Relaxed surfaces of GeLa2Ba3S4 (Cm)

Miller indices refer to the conventional cell with roughly a = 14.1 Å, b = 6.2 Å, c = 10.0 Å, beta = 135.1°. A slab's termination, or an adsorbate's site, needn't be the most stable one. Unless it was free, the lattice is the bulk crystal's, which may come from another functional.

A (010) slab (12 Ba, 4 Ge, 8 La and 16 S atoms), relaxed in r2SCAN:
40
Lattice="9.952 0 0 -0.1019 10.0458 0 0 0 25.1696" pbc="T T F"
Ba 6.905 0.964 7.823
Ba 8.873 6.963 7.813
Ba 2.876 8.983 7.82
S 3.848 2.204 7.911
S 7.898 3.977 7.908
S 2.025 5.752 7.879
Ge 0.049 0.152 8.027
La 0.932 2.925 8.123
S 5.809 7.797 8.073
La 4.874 4.958 8.176
S 6.95 0.709 10.958
Ba 3.922 1.884 11.046
S 0.896 2.842 11.039
Ba 7.887 3.893 11.047
Ba 1.819 5.973 11.036
S 8.746 7.133 10.952
La 5.828 7.908 11.001
S 2.934 8.926 10.954
La 9.778 9.954 10.965
Ge 4.929 5.091 11.074
Ge 0.004 0.068 14.096
Ba 6.846 0.95 14.133
Ba 8.847 6.907 14.123
S 5.821 7.865 14.131
Ba 2.86 8.916 14.123
S 3.821 2.11 14.218
La 0.903 2.885 14.169
S 7.961 3.903 14.216
La 4.853 4.931 14.205
S 1.924 5.732 14.212
La 5.857 7.948 17.046
La 9.799 9.981 16.994
S 0.884 2.774 17.097
Ge 4.974 5.175 17.142
S 7.052 0.729 17.29
Ba 7.902 3.96 17.35
Ba 1.878 5.987 17.346
S 8.773 7.227 17.258
S 2.871 9 17.262
Ba 3.948 1.94 17.357

A (40-1) slab (12 Ba, 4 Ge, 8 La and 16 S atoms), relaxed in r2SCAN with the first 20 atoms held:
40
Lattice="6.2464 0 0 -3.1232 15.8218 0 0 0 25.5768" pbc="T T F"
S 0 9.333 11.059
Ba 0 0.06 11.162
S 0 3.308 11.22
La 3.123 3.262 11.212
Ge 3.123 6.178 11.238
La 0 6.342 11.193
Ba 3.123 9.543 11.222
Ba 0 12.714 11.245
S 3.123 12.693 11.307
S 3.123 0.227 11.358
S 3.123 3.048 14.219
Ba 0 9.597 14.322
La 3.123 0.057 14.353
Ba 0 3.258 14.381
Ba 3.123 6.428 14.404
S 0 12.844 14.379
La 3.123 12.798 14.372
Ge 3.123 15.715 14.398
S 0 6.408 14.466
S 3.123 9.764 14.517
Ba 3.123 6.391 8.03
S 3.123 15.624 8.013
Ba 0 15.769 8.032
Ba 0 3.182 8.129
S 3.123 9.602 8.062
Ge 0 12.43 8.074
S 0 6.458 8.228
La 0 9.54 8.218
S 3.123 3.141 8.261
La 3.123 12.603 8.253
S 3.123 0.157 17.349
S 3.123 12.556 17.312
La 0 6.489 17.361
La 3.123 9.548 17.395
Ba 3.123 3.3 17.476
S 3.123 6.495 17.516
Ge 0 9.386 17.548
Ba 0 12.739 17.539
Ba 0 0.073 17.553
S 0 3.484 17.56

A (20-3) slab (12 Ba, 4 Ge, 8 La and 16 S atoms), relaxed in r2SCAN with the first 20 atoms held:
40
Lattice="6.2464 0 0 3.1232 15.7987 0 0 0 25.6752" pbc="T T F"
S 3.123 0.132 11.064
Ge 6.246 9.432 11.071
La 3.123 9.475 11.236
La 3.123 3.136 11.319
S 3.123 6.202 11.256
Ba 6.246 6.263 11.278
Ba 6.246 12.665 11.282
Ba 3.123 15.766 11.272
S 6.246 3.128 11.365
S 3.123 12.467 11.447
Ge 3.123 3.069 14.235
S 3.123 9.568 14.228
La 6.246 3.112 14.4
Ba 3.123 6.302 14.447
Ba 6.246 9.403 14.436
S 3.123 15.637 14.42
Ba 6.246 15.699 14.442
La 3.123 12.571 14.483
S 6.246 12.563 14.529
S 6.246 6.104 14.611
Ge 0 0.002 8.012
S 6.246 6.531 8.037
Ba 3.123 12.58 8.011
Ba 6.246 3.2 8.089
Ba 3.123 6.315 8.135
S 6.246 12.514 8.115
La 3.123 0.013 8.198
S 3.123 9.429 8.269
La 6.246 9.493 8.272
S 3.123 3.064 8.362
S 6.246 3.296 17.401
La 6.246 6.185 17.389
Ge 3.123 12.51 17.401
La 6.246 12.633 17.412
Ba 3.123 3.013 17.55
S 3.123 6.164 17.614
S 6.246 9.016 17.591
Ba 3.123 9.341 17.611
S 6.246 15.511 17.644
Ba 3.123 15.715 17.587

A (20-1) slab (6 Ba, 2 Ge, 4 La and 8 S atoms), relaxed in r2SCAN with the first 8 atoms held:
20
Lattice="6.2464 0 0 -3.1232 7.0346 0 0 0 28.7089" pbc="T T F"
S 3.123 2.801 11.973
Ba 0 2.916 12.212
S 0 5.692 13.703
Ba 3.123 5.739 13.657
Ba 3.123 1.572 15.006
S 0 1.633 15.256
La 0 4.41 16.489
S 3.123 4.448 16.516
Ba 0 1.674 7.93
S 3.123 1.711 8.174
S 0 4.363 9.377
La 3.123 4.221 9.554
La 3.123 0.042 10.578
Ge 3.123 6.957 10.583
Ge 0 7.007 17.861
La 0 0.129 17.989
S 0 2.939 19.01
Ba 3.123 2.989 19.256
S 3.123 5.802 20.543
Ba 0 5.558 20.66
